Relaxed structures from a DFT study of the surface groups on fluorinated MgO(111), with 13.1 bridging F per nm²

They can include metastable forms, forms that only their symmetry keeps from distorting, and reference structures, such as a clean host or a free molecule. Many lattices were held, and may come from another functional. Learned potentials proposed many of the starting structures, and made any amorphous part.

A slab (24 F, 36 Mg and 24 O atoms), relaxed in r2SCAN+rVV10 with the first 24 atoms held:
84
Lattice="10.2758 0 0 -5.1379 8.8991 0 0 0 17" pbc="T T F"
F 3.424 0.003 4.75
F 8.561 0.003 4.75
F 0.855 1.486 4.75
F 5.992 1.486 4.75
F -1.715 2.969 4.75
F 3.424 2.969 4.75
F 0.854 4.452 4.75
F 5.992 4.452 4.75
F -1.714 5.936 4.75
F 3.424 5.936 4.75
F -4.283 7.419 4.75
F 0.855 7.419 4.75
Mg -0.002 0.003 5.71
Mg 5.136 0.003 5.711
Mg 2.567 1.486 5.711
Mg 7.705 1.486 5.711
Mg -0.002 2.969 5.711
Mg 5.136 2.969 5.711
Mg -2.571 4.452 5.711
Mg 2.567 4.452 5.711
Mg -0.002 5.936 5.711
Mg 5.136 5.936 5.711
Mg -2.57 7.419 5.711
Mg 2.567 7.419 5.711
O 1.711 0.003 6.925
O 6.849 0.003 6.925
O -0.858 1.486 6.925
O 4.28 1.486 6.925
O 1.711 2.969 6.925
O 6.849 2.969 6.925
O -0.858 4.452 6.925
O 4.28 4.452 6.925
O -3.427 5.936 6.925
O 1.711 5.936 6.925
O -0.858 7.419 6.925
O 4.28 7.419 6.925
Mg 3.423 0.003 8.135
Mg 8.561 0.003 8.135
Mg 0.854 1.486 8.135
Mg 5.992 1.486 8.135
Mg -1.715 2.969 8.135
Mg 3.423 2.969 8.135
Mg 0.854 4.452 8.135
Mg 5.992 4.452 8.135
Mg -1.715 5.936 8.135
Mg 3.423 5.936 8.135
Mg -4.284 7.419 8.135
Mg 0.854 7.419 8.135
O -0.002 0.003 9.345
O 5.136 0.003 9.345
O 2.567 1.486 9.345
O 7.705 1.486 9.346
O -0.002 2.969 9.345
O 5.136 2.969 9.345
O -2.571 4.453 9.345
O 2.567 4.453 9.345
O -0.002 5.936 9.345
O 5.136 5.936 9.345
O -2.571 7.419 9.346
O 2.567 7.419 9.345
Mg 1.71 0.003 10.56
Mg 6.848 0.003 10.56
Mg -0.858 1.486 10.56
Mg 4.279 1.486 10.559
Mg 1.71 2.97 10.56
Mg 6.848 2.969 10.56
Mg -0.858 4.453 10.56
Mg 4.279 4.453 10.56
Mg -3.427 5.936 10.56
Mg 1.711 5.936 10.559
Mg -0.858 7.419 10.56
Mg 4.28 7.419 10.559
F 3.423 0.003 11.518
F 8.561 0.003 11.518
F 0.854 1.486 11.518
F 5.992 1.486 11.518
F -1.715 2.969 11.518
F 3.423 2.97 11.517
F 0.854 4.453 11.518
F 5.992 4.453 11.518
F -1.715 5.936 11.518
F 3.423 5.936 11.518
F -4.284 7.419 11.518
F 0.854 7.419 11.518

A slab (24 F, 36 Mg and 24 O atoms), relaxed in rev-vdW-DF2 with the first 24 atoms held:
84
Lattice="10.2758 0 0 -5.1379 8.8991 0 0 0 17" pbc="T T F"
F 3.424 0.003 4.75
F 8.561 0.003 4.75
F 0.855 1.486 4.75
F 5.992 1.486 4.75
F -1.715 2.969 4.75
F 3.424 2.969 4.75
F 0.854 4.452 4.75
F 5.992 4.452 4.75
F -1.714 5.936 4.75
F 3.424 5.936 4.75
F -4.283 7.419 4.75
F 0.855 7.419 4.75
Mg -0.002 0.003 5.71
Mg 5.136 0.003 5.711
Mg 2.567 1.486 5.711
Mg 7.705 1.486 5.711
Mg -0.002 2.969 5.711
Mg 5.136 2.969 5.711
Mg -2.571 4.452 5.711
Mg 2.567 4.452 5.711
Mg -0.002 5.936 5.711
Mg 5.136 5.936 5.711
Mg -2.57 7.419 5.711
Mg 2.567 7.419 5.711
O 1.711 0.003 6.938
O 6.849 0.003 6.939
O -0.858 1.486 6.938
O 4.28 1.486 6.938
O 1.711 2.969 6.939
O 6.849 2.969 6.939
O -0.858 4.452 6.939
O 4.28 4.452 6.939
O -3.427 5.936 6.938
O 1.711 5.936 6.938
O -0.858 7.419 6.939
O 4.28 7.419 6.938
Mg 3.424 0.003 8.16
Mg 8.562 0.003 8.16
Mg 0.854 1.486 8.16
Mg 5.992 1.486 8.16
Mg -1.715 2.969 8.16
Mg 3.423 2.969 8.16
Mg 0.855 4.452 8.16
Mg 5.993 4.452 8.16
Mg -1.715 5.936 8.16
Mg 3.423 5.936 8.16
Mg -4.283 7.419 8.16
Mg 0.854 7.419 8.16
O -0.002 0.003 9.382
O 5.136 0.003 9.382
O 2.567 1.486 9.382
O 7.705 1.486 9.382
O -0.002 2.969 9.382
O 5.136 2.969 9.382
O -2.571 4.452 9.382
O 2.567 4.452 9.382
O -0.002 5.935 9.382
O 5.136 5.935 9.382
O -2.571 7.419 9.382
O 2.567 7.419 9.381
Mg 1.711 0.003 10.608
Mg 6.849 0.003 10.608
Mg -0.858 1.486 10.608
Mg 4.28 1.486 10.608
Mg 1.711 2.969 10.608
Mg 6.849 2.969 10.608
Mg -0.858 4.452 10.608
Mg 4.28 4.452 10.608
Mg -3.427 5.936 10.608
Mg 1.711 5.936 10.608
Mg -0.858 7.419 10.608
Mg 4.28 7.419 10.608
F 3.424 0.003 11.587
F 8.562 0.003 11.587
F 0.855 1.486 11.587
F 5.993 1.486 11.587
F -1.714 2.969 11.587
F 3.423 2.969 11.587
F 0.855 4.452 11.587
F 5.993 4.452 11.587
F -1.714 5.935 11.587
F 3.424 5.935 11.587
F -4.283 7.419 11.587
F 0.855 7.419 11.587

A slab (24 F, 36 Mg and 24 O atoms), relaxed in PBEsol with the first 24 atoms held:
84
Lattice="10.2758 0 0 -5.1379 8.8991 0 0 0 17" pbc="T T F"
F 3.424 0.003 4.75
F 8.561 0.003 4.75
F 0.855 1.486 4.75
F 5.992 1.486 4.75
F -1.715 2.969 4.75
F 3.424 2.969 4.75
F 0.854 4.452 4.75
F 5.992 4.452 4.75
F -1.714 5.936 4.75
F 3.424 5.936 4.75
F -4.283 7.419 4.75
F 0.855 7.419 4.75
Mg -0.002 0.003 5.71
Mg 5.136 0.003 5.711
Mg 2.567 1.486 5.711
Mg 7.705 1.486 5.711
Mg -0.002 2.969 5.711
Mg 5.136 2.969 5.711
Mg -2.571 4.452 5.711
Mg 2.567 4.452 5.711
Mg -0.002 5.936 5.711
Mg 5.136 5.936 5.711
Mg -2.57 7.419 5.711
Mg 2.567 7.419 5.711
O 1.711 0.003 6.931
O 6.849 0.003 6.931
O -0.858 1.486 6.931
O 4.28 1.486 6.931
O 1.711 2.969 6.931
O 6.849 2.969 6.931
O -0.858 4.452 6.931
O 4.28 4.453 6.931
O -3.427 5.936 6.931
O 1.711 5.936 6.931
O -0.858 7.419 6.931
O 4.28 7.419 6.931
Mg 3.423 0.003 8.147
Mg 8.561 0.003 8.147
Mg 0.854 1.486 8.147
Mg 5.992 1.486 8.147
Mg -1.715 2.969 8.147
Mg 3.423 2.969 8.147
Mg 0.855 4.453 8.147
Mg 5.992 4.453 8.147
Mg -1.715 5.936 8.147
Mg 3.423 5.936 8.147
Mg -4.284 7.419 8.147
Mg 0.854 7.419 8.147
O -0.002 0.003 9.363
O 5.136 0.003 9.363
O 2.567 1.486 9.363
O 7.705 1.486 9.363
O -0.002 2.969 9.363
O 5.136 2.969 9.363
O -2.571 4.453 9.363
O 2.567 4.453 9.363
O -0.002 5.936 9.363
O 5.136 5.936 9.363
O -2.571 7.419 9.363
O 2.567 7.419 9.363
Mg 1.711 0.003 10.582
Mg 6.848 0.003 10.583
Mg -0.858 1.486 10.582
Mg 4.28 1.486 10.582
Mg 1.711 2.97 10.583
Mg 6.849 2.97 10.583
Mg -0.858 4.453 10.582
Mg 4.279 4.453 10.583
Mg -3.427 5.936 10.583
Mg 1.711 5.936 10.582
Mg -0.858 7.419 10.582
Mg 4.28 7.419 10.582
F 3.423 0.003 11.555
F 8.561 0.003 11.555
F 0.854 1.486 11.555
F 5.992 1.486 11.555
F -1.715 2.97 11.555
F 3.423 2.97 11.555
F 0.854 4.453 11.555
F 5.992 4.453 11.555
F -1.715 5.936 11.555
F 3.423 5.936 11.555
F -4.284 7.419 11.555
F 0.854 7.419 11.555
